Relaxed structures from a DFT study of these cases:
- an O vacancy with added 2 F near the interface of amorphous SiO2 on amorphous InGaZnO4 (model 2)
- an O vacancy near the interface of amorphous SiO2 on amorphous InGaZnO4 (model 2)

They can include metastable forms and reference structures, such as a clean host or a free molecule. Learned potentials proposed many of the starting structures, and made any amorphous part.

A periodic cell (F2Ga20In20O149Si35Zn20), relaxed in r2SCAN:
246
Lattice="11 0 0 0 11 0 0 0 26.7144" pbc="T T T"
In 8.316 5.717 0.043
In 10.963 9.035 0.091
O 3.627 8.994 0.189
Zn 8.812 1.163 0.265
O 6.802 1.483 0.311
Zn 10.462 3.648 0.638
O 7.171 4 0.651
O 6.694 6.909 0.733
O 6.83 9.494 0.852
O 9.717 10.632 0.922
Zn 5.804 0.093 0.99
Ga 2.575 10.475 1.137
Zn 2.655 7.521 1.215
O 9.751 7.911 1.396
Zn 2.282 2.567 1.698
O 3.938 6.194 1.692
O 1.434 9.163 1.789
O 4.195 0.009 1.875
O 9.569 2.421 1.873
O 0.966 4.067 1.948
O 1.602 0.835 2.105
O 9.084 5.34 2.062
In 8.451 9.271 2.292
Zn 10.561 0.728 2.419
Zn 10.679 6.564 2.362
In 7.865 3.419 2.63
In 5.702 6.633 2.578
O 1.474 6.822 2.913
O 3.442 3.28 3.003
In 2.813 5.226 3.202
O 6.581 2.014 3.439
O 7.439 7.635 3.444
Ga 4.566 10.217 3.532
O 8.936 10.853 3.531
O 6.744 5.068 3.648
Ga 1.607 8.568 3.628
In 0.028 3.58 3.738
O 3.513 8.72 3.7
O 6.38 10.179 3.746
Ga 8.478 5.99 3.82
Zn 4.779 2.386 4.02
Zn 1.924 0.818 4.226
O 0.187 1.629 4.256
O 9.136 4.077 4.401
O 4.418 6.239 4.416
O 10.044 6.743 4.428
O 3.846 0.606 4.511
Ga 7.344 0.665 4.468
O 0.913 10.002 4.601
Zn 10.095 0.112 5.138
O 1.509 4.626 5.065
Zn 6.876 8.657 5.117
Ga 5.715 5.133 5.331
Ga 3.696 7.701 5.449
O 1.768 7.76 5.532
O 4.546 3.64 5.597
O 8.634 1.341 5.666
O 5.007 9.016 5.934
Ga 2.74 3.613 6.127
In 0.227 6.314 6.113
O 6.627 6.728 6.126
O 8.292 9.564 6.09
O 6.169 0.944 6.248
O 2.374 1.791 6.312
In 9.03 3.25 6.413
O 7.028 4.219 6.405
In 4.272 0.089 6.532
Ga 1.076 9.469 6.451
O 10.979 10.963 6.92
O 3.957 6.681 7.032
O 9.535 5.302 7.125
Zn 7.858 0.389 7.302
Zn 6.142 2.682 7.263
Ga 7.717 5.79 7.321
O 2.676 9.864 7.261
Ga 0.881 1.475 7.414
O 10.88 3.013 7.421
O 10.853 8.314 7.435
Zn 5.549 7.757 7.478
Ga 9.036 8.833 7.567
O 2.785 4.117 7.89
O 8.031 2.275 8.134
O 1.048 6.093 8.178
O 8.189 7.398 8.35
Ga 2.952 5.951 8.36
O 4.397 0.615 8.595
Zn 10.992 4.498 8.673
O 8.363 10.119 8.781
Zn 3.317 2.503 8.855
O 5.384 3.06 8.995
O 5.404 8.743 9.043
O 1.647 1.423 9.094
O 7.172 5.241 9.066
Ga 0.641 7.811 9.216
In 3.519 9.705 9.174
O 2.554 7.741 9.549
Ga 8.584 2.7 9.814
O 4.144 5.747 9.811
Ga 8.696 6.171 9.81
Ga 5.633 4.641 9.914
O 0.483 9.569 10.028
Zn 9.818 10.573 10.017
O 9.477 4.383 10.15
O 9.941 1.505 10.178
O 10.313 7.063 10.233
In 7.021 8.951 10.289
In 5.258 1.342 10.424
Ga 0.675 1.991 10.521
O 3.67 2.637 10.838
O 1.029 3.811 10.834
O 7.334 2.156 11.101
Ga 3.678 7.078 11.128
O 3.478 10.586 11.059
O 7.864 7.125 11.171
O 6.081 10.624 11.307
O 8.715 9.741 11.52
Ga 2.728 3.911 11.657
O 5.892 4.739 11.746
In 1.552 10.113 11.731
Zn 10.566 4.677 11.907
O 5.284 7.863 11.862
O 0.902 1.101 12.101
O 2.967 5.682 12.239
In 9.648 7.948 12.236
O 2.689 8.263 12.278
In 7.619 0.401 12.436
Zn 6.915 3.392 12.671
In 6.676 6.415 12.761
In 4.384 9.643 12.756
O 10.762 6.301 12.851
Zn 1.453 7.037 13.165
O 0.289 9.068 13.29
O 2.603 3.406 13.43
O 6.169 1.843 13.487
O 8.081 4.739 13.52
O 10.346 3.468 13.607
O 8.98 0.735 13.843
O 8.152 7.586 13.821
O 2.437 10.491 13.794
In 0.956 2.1 13.892
O 5.597 10.478 14.188
In 3.464 5.074 14.26
O 5.28 6.212 14.409
Si 1.13 9.854 14.473
Si 9.178 4.107 14.568
Si 5.609 0.992 14.76
O 0.166 0.072 14.991
O 2.164 6.496 15.078
Si 9.523 10.992 15.136
O 4.159 1.532 15.262
Si 8.158 8.116 15.348
O 8.958 9.505 15.328
O 8.3 3.042 15.427
O 4.02 8.239 15.587
O 1.639 2.466 15.743
O 9.858 5.029 15.742
Si 5.293 7.24 15.698
O 1.425 8.91 15.743
O 6.593 8.155 15.794
O 6.608 1.149 16.043
Si 2.518 7.768 16.038
Si 3.163 2.417 16.156
O 3.871 3.993 16.162
O 9.199 0.799 16.488
Si 7.992 1.866 16.485
O 8.858 7.245 16.497
O 5.079 6.237 16.954
Si 9.406 5.849 17.069
Si 4.653 4.755 17.427
O 2.562 7.53 17.622
O 3.171 1.984 17.702
O 5.934 3.906 17.831
O 8.257 5.075 17.907
O 7.982 2.428 17.998
O 10.57 6.199 18.142
O 0.764 0.814 18.444
Si 7.409 3.841 18.503
O 3.656 4.83 18.67
Si 2.038 1.794 18.831
Si 2.597 7.936 19.188
O 1.411 3.197 19.33
O 9.871 9.822 19.28
O 3.016 9.472 19.453
Si 10.879 0.078 19.599
Si 10.864 6.582 19.698
O 1.147 7.555 19.769
O 2.913 1.091 20.007
O 3.677 7.062 19.995
O 7.361 3.866 20.109
Si 3.815 5.471 20.16
O 9.977 1.16 20.425
O 9.694 7.456 20.419
O 0.121 5.189 20.5
Si 2.586 10.603 20.545
Si 9.304 9.015 20.618
O 0.989 10.502 20.645
Si 1.258 4.049 20.697
O 5.263 5.24 20.762
O 7.716 9.084 20.99
O 2.656 4.797 21.05
Si 6.523 4.454 21.367
Si 9.453 0.588 21.86
O 0.962 2.994 21.882
O 9.858 9.97 21.866
O 7.832 0.556 21.972
O 3.219 10.451 21.996
O 7.41 5.493 22.194
O 5.949 3.257 22.282
Si 7.277 10.034 22.264
O 5.686 9.942 22.35
O 10.122 1.475 23.025
Si 4.418 10.646 23.043
Si 0.486 2.314 23.252
O 4.814 1.17 23.382
O 9.64 4.942 23.422
O 8.877 7.37 23.383
Si 8.287 5.852 23.501
Si 5.333 2.671 23.638
O 7.867 9.692 23.742
O 1.527 1.271 23.978
O 4.007 3.486 24.167
O 0.963 5.994 24.226
O 0.439 3.442 24.4
Si 8.911 8.632 24.398
O 3.945 9.96 24.419
Si 10.786 4.912 24.537
O 6.443 2.783 24.813
O 3.222 7.4 24.763
O 7.511 5.601 24.866
O 10.34 9.167 24.852
Si 2.049 6.434 25.345
O 5.629 8.308 25.404
Si 4.046 8.665 25.38
Si 1.57 1.217 25.586
Si 3.536 3.653 25.703
O 8.207 8.117 25.803
F 9.017 2.709 25.919
O 2.738 5.031 25.905
O 10.275 5.108 26.08
O 2.564 2.381 26.213
O 1.788 10.764 26.181
F 0.194 1.684 26.281
Si 6.361 2.949 26.431
O 1.302 7.219 26.541
Si 6.764 8.241 26.526
O 4.79 3.382 26.692

A periodic cell (F2Ga20In20O149Si35Zn20), relaxed in r2SCAN:
246
Lattice="11 0 0 0 11 0 0 0 26.7144" pbc="T T T"
O 4.666 3.42 0.023
In 8.286 5.546 0.011
O 3.701 9.169 0.076
In 10.9 9.15 0.056
O 6.516 1.293 0.235
Zn 8.396 1.031 0.547
O 7.222 3.739 0.525
Zn 5.348 10.739 0.474
Zn 10.731 3.482 0.629
O 6.714 6.761 0.742
O 6.684 9.364 0.803
O 9.578 10.642 0.937
Zn 2.65 7.657 1.198
Ga 2.46 10.59 1.181
O 9.763 7.988 1.423
O 9.432 2.367 1.601
Zn 2.319 2.656 1.733
O 3.925 6.345 1.698
O 1.469 9.197 1.846
O 4.117 0.065 1.864
O 9.025 5.347 2.042
O 1.534 0.955 2.144
O 0.925 4.126 2.057
Zn 10.67 6.6 2.33
In 8.371 9.294 2.275
Zn 10.504 0.802 2.395
In 7.903 3.454 2.626
In 5.699 6.698 2.602
O 1.453 6.866 2.943
O 3.459 3.384 3.036
In 2.825 5.327 3.208
O 6.603 2.083 3.462
O 7.428 7.673 3.453
Ga 4.564 10.297 3.481
O 8.905 10.899 3.511
O 6.736 5.1 3.643
Ga 1.623 8.61 3.66
Ga 8.464 6.021 3.8
O 3.532 8.784 3.76
O 6.365 10.201 3.778
In 0.101 3.685 3.902
Zn 4.787 2.43 4.022
O 0.116 1.687 4.237
Zn 1.887 0.883 4.269
O 9.133 4.069 4.381
O 4.428 6.282 4.429
O 10.046 6.713 4.419
O 3.842 0.66 4.51
Ga 7.333 0.7 4.465
O 0.904 10.053 4.619
Zn 10.074 0.118 5.129
O 1.548 4.712 5.131
Zn 6.865 8.7 5.141
Ga 5.723 5.162 5.334
Ga 3.706 7.75 5.474
O 4.565 3.667 5.627
O 1.77 7.809 5.553
O 8.627 1.351 5.679
O 5.029 9.033 6.003
In 0.22 6.378 6.139
O 6.632 6.749 6.135
O 8.322 9.576 6.081
O 6.171 0.971 6.249
Ga 2.766 3.652 6.158
O 2.323 1.843 6.266
In 9.012 3.264 6.414
O 7.037 4.243 6.407
In 4.294 0.088 6.517
Ga 1.07 9.514 6.465
O 10.963 10.995 6.929
O 3.952 6.691 7.035
O 9.538 5.328 7.121
Zn 7.86 0.413 7.31
Zn 6.131 2.709 7.259
Ga 7.725 5.812 7.326
O 2.675 9.905 7.263
Ga 0.867 1.508 7.411
O 10.867 3.045 7.412
O 10.853 8.337 7.441
Zn 5.552 7.747 7.51
Ga 9.033 8.854 7.576
O 2.789 4.131 7.923
O 8.024 2.296 8.141
O 1.047 6.112 8.19
Ga 2.952 5.974 8.374
O 8.189 7.42 8.364
O 4.405 0.63 8.588
Zn 10.99 4.517 8.674
O 8.355 10.139 8.783
Zn 3.326 2.51 8.87
O 5.391 3.075 9
O 1.649 1.446 9.081
O 7.181 5.256 9.069
O 5.398 8.734 9.073
Ga 0.646 7.826 9.225
In 3.525 9.721 9.169
O 2.559 7.751 9.545
Ga 8.589 2.708 9.818
O 4.166 5.77 9.808
Ga 8.704 6.181 9.819
Ga 5.645 4.654 9.918
O 0.489 9.585 10.021
Zn 9.817 10.579 10.02
O 9.947 1.512 10.17
O 9.482 4.391 10.156
O 10.316 7.079 10.24
In 7.026 8.948 10.299
In 5.276 1.349 10.417
Ga 0.68 1.993 10.52
O 3.68 2.633 10.847
O 1.03 3.811 10.838
O 7.344 2.154 11.105
Ga 3.698 7.084 11.129
O 3.478 10.591 11.057
O 7.872 7.123 11.186
O 6.084 10.628 11.304
O 8.72 9.737 11.52
Ga 2.729 3.907 11.657
In 1.556 10.111 11.73
O 5.902 4.739 11.75
Zn 10.566 4.664 11.921
O 5.298 7.863 11.876
O 0.902 1.098 12.098
O 2.984 5.677 12.231
In 9.655 7.946 12.251
O 2.696 8.26 12.27
In 7.621 0.392 12.443
Zn 6.915 3.386 12.674
In 4.389 9.644 12.749
In 6.689 6.41 12.775
O 10.77 6.293 12.852
Zn 1.468 7.019 13.148
O 0.296 9.067 13.284
O 2.598 3.403 13.427
O 6.186 1.83 13.492
O 8.078 4.722 13.54
O 10.338 3.447 13.612
O 8.173 7.566 13.841
O 2.443 10.485 13.791
O 8.98 0.685 13.86
In 0.957 2.09 13.894
O 5.613 10.461 14.178
In 3.483 5.06 14.252
O 5.292 6.203 14.411
Si 1.139 9.844 14.472
Si 9.171 4.076 14.582
Si 5.619 0.973 14.757
O 0.176 0.057 15.002
O 2.175 6.48 15.05
O 4.162 1.512 15.234
Si 9.535 10.955 15.155
O 8.297 3.002 15.432
Si 8.176 8.082 15.374
O 9.002 9.458 15.365
O 4.03 8.217 15.603
O 1.65 2.454 15.74
Si 5.308 7.224 15.707
O 1.437 8.891 15.735
O 9.848 4.985 15.764
O 6.606 8.143 15.801
O 6.604 1.117 16.049
Si 2.522 7.74 16.025
Si 3.177 2.397 16.14
O 3.894 3.969 16.142
O 9.199 0.765 16.502
Si 7.989 1.829 16.495
O 8.846 7.192 16.527
O 5.109 6.207 16.953
Si 9.396 5.795 17.098
Si 4.663 4.728 17.417
O 2.541 7.463 17.6
O 3.198 1.945 17.679
O 5.925 3.865 17.849
O 8.25 5.024 17.944
O 7.974 2.382 18.009
O 10.571 6.125 18.162
O 0.778 0.778 18.404
Si 7.396 3.787 18.532
O 3.635 4.816 18.633
Si 2.055 1.752 18.8
Si 2.585 7.893 19.158
O 9.888 9.771 19.245
O 1.439 3.163 19.288
O 3.011 9.432 19.383
Si 10.891 0.033 19.554
Si 10.876 6.514 19.713
O 1.146 7.506 19.761
O 2.921 1.037 19.975
O 3.667 7.039 19.979
O 7.335 3.778 20.141
Si 3.817 5.45 20.123
O 10.014 1.107 20.41
O 9.706 7.4 20.419
O 0.16 5.124 20.521
Si 2.585 10.544 20.493
Si 9.333 8.969 20.591
O 0.992 10.438 20.591
Si 1.304 3.976 20.682
O 5.292 5.252 20.666
O 7.743 9.08 20.927
O 2.695 4.743 21.034
Si 6.489 4.445 21.357
O 1.071 2.858 21.823
Si 9.541 0.529 21.862
O 9.892 9.9 21.854
O 7.925 0.544 21.996
O 3.182 10.351 21.955
O 5.701 10.072 22.12
O 7.393 5.488 22.157
Si 7.292 10.039 22.187
O 5.825 3.353 22.331
Si 4.433 10.662 22.907
O 10.255 1.385 23.022
O 4.689 1.216 23.208
Si 0.622 2.233 23.238
O 9.597 4.878 23.396
O 8.862 7.321 23.371
Si 8.264 5.813 23.473
Si 5.17 2.683 23.63
O 7.748 9.599 23.687
O 1.661 1.277 24.044
O 3.86 3.468 24.235
O 0.522 3.471 24.251
O 0.826 6.054 24.299
O 4.184 9.905 24.293
Si 8.835 8.593 24.372
Si 10.758 4.848 24.494
O 3.042 7.553 24.676
O 6.287 2.702 24.815
O 7.488 5.526 24.835
O 10.235 9.185 24.823
Si 1.955 6.549 25.344
Si 4.055 8.659 25.287
O 5.551 8.037 25.407
Si 1.748 1.219 25.672
F 3.44 0.898 25.838
Si 3.397 3.76 25.762
O 8.154 8.046 25.776
O 2.785 5.239 25.891
O 10.193 4.816 26.04
F 0.125 1.738 26.113
O 1.433 10.747 26.34
O 2.196 2.772 26.368
Si 6.159 2.821 26.43
Si 6.716 8.076 26.506
O 1.251 7.32 26.574

A periodic cell (F2Ga20In20O149Si35Zn20), relaxed in r2SCAN:
246
Lattice="11 0 0 0 11 0 0 0 26.7144" pbc="T T T"
In 8.316 5.718 0.043
In 10.963 9.035 0.091
O 3.627 8.994 0.189
Zn 8.812 1.163 0.266
O 6.802 1.484 0.312
Zn 10.462 3.648 0.638
O 7.171 4.001 0.65
O 6.694 6.91 0.733
O 6.83 9.495 0.851
O 9.717 10.632 0.922
Zn 5.804 0.094 0.991
Ga 2.575 10.475 1.137
Zn 2.655 7.521 1.215
O 9.751 7.911 1.396
Zn 2.282 2.567 1.698
O 3.938 6.194 1.692
O 1.434 9.163 1.789
O 4.195 0.01 1.875
O 9.569 2.421 1.873
O 0.966 4.067 1.949
O 1.602 0.836 2.105
O 9.084 5.34 2.062
In 8.451 9.272 2.292
Zn 10.561 0.728 2.419
Zn 10.679 6.565 2.363
In 7.865 3.42 2.63
In 5.702 6.633 2.578
O 1.474 6.822 2.913
O 3.443 3.281 3.003
In 2.813 5.226 3.202
O 6.581 2.014 3.439
O 7.439 7.635 3.444
Ga 4.566 10.217 3.532
O 8.936 10.854 3.531
O 6.744 5.068 3.648
Ga 1.607 8.568 3.629
In 0.028 3.58 3.738
O 3.513 8.72 3.7
O 6.38 10.18 3.746
Ga 8.478 5.99 3.82
Zn 4.779 2.386 4.02
Zn 1.924 0.818 4.226
O 0.187 1.63 4.256
O 9.136 4.077 4.401
O 4.418 6.239 4.416
O 10.044 6.744 4.429
O 3.846 0.606 4.511
Ga 7.344 0.665 4.468
O 0.913 10.002 4.601
Zn 10.095 0.112 5.138
O 1.509 4.626 5.065
Zn 6.876 8.657 5.117
Ga 5.715 5.133 5.331
Ga 3.696 7.701 5.449
O 1.768 7.76 5.533
O 4.546 3.64 5.597
O 8.634 1.342 5.666
O 5.007 9.017 5.934
Ga 2.74 3.613 6.127
In 0.227 6.314 6.113
O 6.627 6.728 6.126
O 8.292 9.564 6.091
O 6.169 0.944 6.248
O 2.374 1.791 6.312
In 9.03 3.251 6.413
O 7.028 4.219 6.405
In 4.272 0.09 6.532
Ga 1.076 9.469 6.451
O 10.979 10.963 6.92
O 3.957 6.681 7.033
O 9.535 5.302 7.126
Zn 7.858 0.389 7.303
Zn 6.142 2.683 7.263
Ga 7.717 5.79 7.321
O 2.676 9.864 7.261
Ga 0.881 1.475 7.414
O 10.88 3.013 7.421
O 10.853 8.314 7.435
Zn 5.549 7.758 7.478
Ga 9.036 8.833 7.567
O 2.785 4.117 7.89
O 8.031 2.275 8.134
O 1.048 6.094 8.178
Ga 2.952 5.951 8.36
O 8.189 7.398 8.35
O 4.397 0.615 8.596
Zn 10.993 4.498 8.673
O 8.363 10.119 8.781
Zn 3.317 2.503 8.855
O 5.385 3.061 8.995
O 5.404 8.743 9.043
O 1.647 1.424 9.094
O 7.172 5.241 9.066
Ga 0.641 7.812 9.216
In 3.519 9.705 9.174
O 2.554 7.741 9.549
Ga 8.584 2.7 9.814
O 4.144 5.747 9.812
Ga 8.696 6.172 9.81
Ga 5.633 4.641 9.914
O 0.482 9.569 10.028
Zn 9.818 10.573 10.017
O 9.941 1.506 10.178
O 9.477 4.383 10.15
O 10.313 7.063 10.233
In 7.021 8.951 10.289
In 5.258 1.343 10.423
Ga 0.675 1.991 10.521
O 3.67 2.637 10.838
O 1.029 3.811 10.834
O 7.334 2.156 11.101
Ga 3.678 7.079 11.128
O 3.477 10.586 11.059
O 7.865 7.125 11.171
O 6.08 10.624 11.307
O 8.715 9.741 11.52
Ga 2.728 3.912 11.657
O 5.892 4.739 11.746
In 1.552 10.113 11.731
Zn 10.566 4.677 11.908
O 5.284 7.863 11.861
O 0.902 1.101 12.101
O 2.967 5.682 12.239
In 9.648 7.948 12.236
O 2.689 8.263 12.278
In 7.618 0.4 12.437
Zn 6.915 3.393 12.671
In 6.676 6.415 12.761
In 4.384 9.644 12.756
O 10.762 6.301 12.852
Zn 1.453 7.037 13.165
O 0.289 9.069 13.29
O 2.603 3.406 13.43
O 6.168 1.844 13.488
O 8.081 4.739 13.52
O 10.346 3.468 13.607
O 8.98 0.735 13.843
O 8.152 7.586 13.822
O 2.437 10.491 13.794
In 0.956 2.101 13.892
O 5.598 10.479 14.187
In 3.464 5.074 14.261
O 5.28 6.212 14.409
Si 1.13 9.855 14.473
Si 9.178 4.107 14.568
Si 5.609 0.993 14.76
O 0.166 0.072 14.991
O 2.164 6.496 15.079
Si 9.523 10.992 15.136
O 4.159 1.532 15.262
Si 8.158 8.116 15.348
O 8.958 9.505 15.328
O 8.301 3.042 15.428
O 4.02 8.239 15.587
O 1.639 2.466 15.743
O 9.858 5.029 15.742
Si 5.293 7.24 15.698
O 1.425 8.911 15.743
O 6.593 8.155 15.794
O 6.608 1.149 16.043
Si 2.518 7.768 16.039
Si 3.163 2.418 16.156
O 3.871 3.993 16.162
O 9.199 0.799 16.489
Si 7.992 1.866 16.486
O 8.857 7.244 16.497
O 5.079 6.237 16.954
Si 9.406 5.85 17.069
Si 4.654 4.755 17.427
O 2.562 7.53 17.622
O 3.171 1.984 17.702
O 5.934 3.906 17.83
O 8.259 5.074 17.907
O 7.982 2.428 17.998
O 10.57 6.2 18.142
O 0.764 0.814 18.444
Si 7.41 3.841 18.503
O 3.657 4.83 18.67
Si 2.038 1.794 18.832
Si 2.597 7.936 19.188
O 1.411 3.197 19.33
O 9.871 9.822 19.28
O 3.016 9.472 19.454
Si 10.879 0.078 19.599
Si 10.864 6.582 19.698
O 1.147 7.555 19.77
O 2.913 1.091 20.007
O 3.678 7.062 19.995
O 7.361 3.866 20.11
Si 3.815 5.471 20.16
O 9.977 1.16 20.425
O 9.694 7.456 20.419
O 0.121 5.189 20.5
Si 2.586 10.603 20.545
Si 9.304 9.016 20.618
O 0.988 10.502 20.645
Si 1.258 4.049 20.697
O 5.262 5.24 20.763
O 7.715 9.084 20.991
O 2.655 4.797 21.05
Si 6.523 4.454 21.367
Si 9.453 0.588 21.86
O 0.962 2.994 21.883
O 9.858 9.971 21.866
O 7.832 0.556 21.972
O 3.219 10.452 21.997
O 7.41 5.493 22.194
O 5.95 3.257 22.282
Si 7.277 10.034 22.264
O 5.685 9.942 22.35
O 10.122 1.476 23.025
Si 4.418 10.646 23.043
Si 0.485 2.314 23.252
O 4.814 1.17 23.382
O 9.64 4.942 23.422
O 8.876 7.371 23.383
Si 8.287 5.852 23.501
Si 5.334 2.671 23.638
O 7.867 9.692 23.742
O 1.526 1.271 23.979
O 4.008 3.487 24.167
O 0.963 5.994 24.226
O 0.438 3.442 24.401
Si 8.911 8.632 24.398
O 3.945 9.96 24.419
Si 10.786 4.912 24.537
O 6.443 2.784 24.813
O 3.222 7.4 24.763
O 7.511 5.601 24.866
O 10.339 9.167 24.852
Si 2.049 6.434 25.345
O 5.629 8.308 25.404
Si 4.046 8.666 25.38
Si 1.57 1.217 25.587
Si 3.536 3.653 25.703
O 8.207 8.118 25.803
F 9.017 2.708 25.918
O 2.739 5.031 25.905
O 10.274 5.109 26.08
O 2.564 2.381 26.213
O 1.788 10.764 26.181
F 0.194 1.685 26.281
Si 6.362 2.949 26.431
O 1.302 7.219 26.541
Si 6.764 8.242 26.526
O 4.79 3.382 26.692

A periodic cell (F2Ga20In20O149Si35Zn20), relaxed in r2SCAN:
246
Lattice="11 0 0 0 11 0 0 0 26.7144" pbc="T T T"
O 4.625 3.326 0.027
In 8.224 5.716 0.003
O 3.556 8.994 0.094
In 10.985 9.105 0.111
O 6.76 1.479 0.32
Zn 8.62 1.094 0.474
Zn 5.539 0.004 0.573
O 7.127 3.953 0.584
O 6.647 6.921 0.746
O 6.794 9.53 0.785
Zn 10.517 3.977 0.966
Ga 2.671 10.559 1.01
O 9.702 10.656 0.956
Zn 2.651 7.57 1.205
O 9.742 8.001 1.439
O 9.493 2.447 1.642
Zn 2.313 2.609 1.735
O 3.934 6.246 1.712
O 1.527 9.224 1.788
O 4.24 10.892 1.949
O 9.101 5.344 1.995
O 1.646 0.874 2.071
O 1.011 4.132 2.16
In 8.384 9.341 2.302
Zn 10.611 0.808 2.367
Zn 10.682 6.733 2.446
In 7.867 3.421 2.611
In 5.692 6.682 2.617
O 1.494 6.884 2.967
O 3.456 3.316 3.066
In 2.83 5.277 3.222
O 7.463 7.634 3.447
O 6.618 2.052 3.503
O 8.96 10.931 3.516
O 6.766 5.076 3.633
Ga 1.696 8.647 3.606
Ga 4.647 10.209 3.562
Ga 8.492 5.98 3.797
O 3.587 8.709 3.781
O 6.459 10.158 3.826
Zn 4.798 2.381 4.043
In 0.147 3.651 4.001
Zn 1.981 0.823 4.17
O 0.216 1.645 4.191
O 9.156 4.053 4.365
O 4.449 6.235 4.448
O 10.061 6.693 4.439
O 3.898 0.604 4.544
Ga 7.388 0.684 4.497
O 0.971 10.041 4.604
Zn 10.139 0.127 5.115
O 1.591 4.71 5.17
Zn 6.925 8.65 5.165
Ga 5.754 5.138 5.339
Ga 3.724 7.713 5.49
O 1.794 7.801 5.581
O 8.686 1.348 5.699
O 4.609 3.636 5.651
O 5.052 9.016 6.001
O 6.657 6.739 6.138
O 8.366 9.565 6.088
Ga 2.813 3.638 6.184
In 0.255 6.388 6.165
O 6.216 0.955 6.279
O 2.382 1.833 6.293
In 9.028 3.265 6.43
O 7.068 4.239 6.417
Ga 1.12 9.496 6.458
In 4.33 0.077 6.552
O 0.01 10.981 6.911
O 9.567 5.324 7.122
O 3.983 6.673 7.056
Zn 7.901 0.412 7.327
Zn 6.148 2.704 7.269
Ga 7.753 5.814 7.333
O 2.706 9.9 7.289
Ga 0.908 1.494 7.404
O 10.907 3.037 7.388
Zn 5.572 7.747 7.517
O 10.887 8.335 7.459
Ga 9.071 8.855 7.588
O 2.811 4.126 7.947
O 8.047 2.301 8.154
O 1.068 6.106 8.219
Ga 2.972 5.967 8.393
O 8.22 7.417 8.366
O 4.428 0.632 8.615
Zn 0.021 4.498 8.676
O 8.383 10.136 8.794
Zn 3.343 2.495 8.88
O 5.413 3.078 9.013
O 1.661 1.438 9.089
O 7.199 5.262 9.075
O 5.42 8.743 9.076
Ga 0.665 7.828 9.244
In 3.543 9.723 9.195
O 2.577 7.756 9.567
Ga 8.602 2.716 9.832
O 4.181 5.773 9.827
Ga 8.721 6.188 9.828
Ga 5.662 4.661 9.923
O 0.502 9.588 10.039
Zn 9.834 10.584 10.04
O 9.959 1.517 10.176
O 9.5 4.397 10.157
O 10.329 7.088 10.258
In 7.041 8.96 10.308
In 5.298 1.363 10.437
Ga 0.693 1.993 10.522
O 1.041 3.812 10.837
O 3.69 2.632 10.857
O 7.361 2.163 11.122
Ga 3.701 7.091 11.143
O 3.486 10.594 11.079
O 7.878 7.131 11.19
O 6.096 10.634 11.316
O 8.73 9.746 11.534
Ga 2.741 3.913 11.657
In 1.563 10.115 11.749
O 5.91 4.746 11.757
Zn 10.581 4.675 11.921
O 5.3 7.872 11.885
O 0.902 1.101 12.104
O 2.979 5.684 12.234
In 9.657 7.952 12.262
O 2.699 8.265 12.294
In 7.628 0.4 12.455
Zn 6.92 3.396 12.687
In 6.687 6.42 12.78
In 4.39 9.647 12.769
O 10.767 6.297 12.867
Zn 1.461 7.032 13.162
O 0.292 9.075 13.298
O 2.598 3.412 13.428
O 6.18 1.839 13.493
O 10.331 3.461 13.612
O 8.069 4.737 13.557
O 8.162 7.583 13.843
O 2.435 10.493 13.811
O 8.976 0.696 13.879
In 0.948 2.103 13.889
O 5.603 10.476 14.195
In 3.474 5.075 14.253
O 5.28 6.221 14.415
Si 1.13 9.854 14.489
Si 9.169 4.089 14.589
Si 5.607 0.991 14.761
O 0.169 0.067 15.02
O 2.162 6.488 15.061
O 4.149 1.537 15.231
Si 9.528 10.963 15.172
O 8.303 3.011 15.443
Si 8.156 8.097 15.376
O 8.997 9.464 15.378
O 4.01 8.232 15.608
O 1.631 2.488 15.732
Si 5.292 7.244 15.708
O 9.845 5.001 15.771
O 6.584 8.173 15.793
O 1.419 8.898 15.752
Si 2.506 7.748 16.036
O 6.589 1.141 16.055
Si 3.159 2.425 16.128
O 3.884 3.993 16.144
O 9.18 0.767 16.52
Si 7.979 1.841 16.504
O 8.798 7.191 16.531
O 5.099 6.231 16.959
Si 9.383 5.81 17.101
Si 4.655 4.749 17.42
O 2.529 7.467 17.611
O 3.158 1.972 17.665
O 5.924 3.891 17.839
O 7.957 2.391 18.02
O 8.264 5.025 17.971
O 10.564 6.178 18.145
O 0.718 0.81 18.387
Si 7.385 3.797 18.541
O 3.634 4.828 18.642
Si 1.996 1.789 18.768
Si 2.571 7.909 19.166
O 9.841 9.787 19.241
O 1.378 3.201 19.253
O 2.976 9.457 19.371
Si 10.838 0.058 19.542
Si 10.85 6.552 19.703
O 1.133 7.525 19.775
O 2.866 1.087 19.942
O 3.658 7.054 19.984
O 7.296 3.78 20.147
Si 3.786 5.46 20.135
O 9.927 1.129 20.372
O 9.681 7.428 20.415
O 0.096 5.153 20.501
Si 2.553 10.593 20.461
Si 1.242 4.012 20.648
Si 9.289 8.989 20.591
O 0.957 10.486 20.578
O 5.232 5.218 20.733
O 2.629 4.771 21.015
O 7.704 9.05 20.97
Si 6.452 4.412 21.384
Si 9.425 0.56 21.817
O 0.984 2.901 21.793
O 9.847 9.95 21.832
O 3.209 10.44 21.891
O 7.807 0.518 21.96
O 7.357 5.468 22.171
Si 7.257 9.99 22.247
O 5.827 3.273 22.338
O 5.668 9.883 22.31
O 10.101 1.464 22.965
Si 4.378 10.579 22.974
Si 0.495 2.262 23.177
O 4.794 1.092 23.335
O 9.561 4.88 23.412
O 8.854 7.324 23.381
Si 8.23 5.821 23.478
Si 5.212 2.606 23.663
O 7.846 9.645 23.728
O 1.488 1.226 23.971
O 3.85 3.343 24.217
O 3.829 9.787 24.247
O 0.439 3.431 24.278
O 0.841 5.992 24.294
Si 8.886 8.586 24.399
Si 10.718 4.843 24.515
O 6.319 2.76 24.847
O 7.433 5.564 24.832
O 3.167 7.296 24.785
O 10.299 9.126 24.875
Si 3.991 8.602 25.309
Si 1.965 6.392 25.394
O 5.588 8.287 25.382
Si 1.332 1.205 25.584
Si 3.354 3.558 25.739
O 8.164 8.049 25.794
O 2.636 4.984 25.938
F 10.819 1.633 25.981
O 10.123 4.89 26.045
F 4.049 0.609 26.239
O 1.493 10.763 26.241
O 2.214 2.449 26.271
Si 6.196 2.915 26.462
Si 6.72 8.238 26.511
O 1.238 7.181 26.601
